Relaxed structures from a DFT study of gaseous CoCl2(PH3); name: dichloro(phosphine)cobalt

They can include metastable forms and fragments. An ion may have rearranged or come apart. Learned potentials proposed many of the starting structures.

The neutral form of CoCl2(PH3) (2 Cl, 1 Co, 3 H and 1 P atoms, quartet), relaxed in ωB97X-D3(BJ):
7
pbc="F F F"
Co 1.058 0.563 -0.935
Cl 0.227 0.587 -2.915
Cl 2.594 0.911 0.536
P -0.643 -0.337 0.504
H -1.041 0.49 1.566
H -0.296 -1.488 1.23
H -1.899 -0.726 0.013

The cation of CoCl2(PH3) (2 Cl, 1 Co, 3 H and 1 P atoms, charge +1, quintet), relaxed in ωB97X-D3(BJ):
7
pbc="F F F"
Co 1.209 0.546 -0.598
Cl 1.152 -0.008 -2.566
Cl 2.342 1.337 0.909
P -0.813 -0.302 0.388
H -1.168 0.26 1.621
H -0.761 -1.678 0.647
H -1.962 -0.155 -0.401

The anion of CoCl2(PH3) (2 Cl, 1 Co, 3 H and 1 P atoms, charge -1, triplet), relaxed in ωB97X-D3(BJ):
7
pbc="F F F"
Co 0.967 0.507 -0.842
Cl 0.172 0.767 -2.94
Cl 2.788 0.793 0.477
P -0.594 -0.317 0.474
H -1.242 0.51 1.427
H -0.299 -1.347 1.403
H -1.792 -0.912 0.001

The neutral form of CoCl(PH3) (1 Cl, 1 Co, 3 H and 1 P atoms, triplet), relaxed in ωB97X-D3(BJ):
6
pbc="F F F"
Co -0.14 -0.469 -1.373
Cl -0.029 -1.357 -3.333
P 0.005 0.279 0.686
H 0.094 1.666 0.924
H 1.092 -0.119 1.487
H -1.022 0 1.61

The cation of CoCl(PH3) (1 Cl, 1 Co, 3 H and 1 P atoms, charge +1, quartet), relaxed in ωB97X-D3(BJ):
6
pbc="F F F"
Co -0.946 -1.096 -0.552
Cl -2.206 -2.553 -1.298
P 0.516 0.597 0.304
H -0.059 1.87 0.428
H 1.03 0.348 1.583
H 1.664 0.834 -0.466

The anion of CoCl(PH3) (1 Cl, 1 Co, 3 H and 1 P atoms, charge -1, doublet), relaxed in ωB97X-D3(BJ):
6
pbc="F F F"
Co -0.196 -0.676 -1.182
Cl -0.511 -1.764 -3.047
P 0.091 0.315 0.543
H 0.226 1.74 0.635
H 1.217 0.104 1.407
H -0.829 0.281 1.644
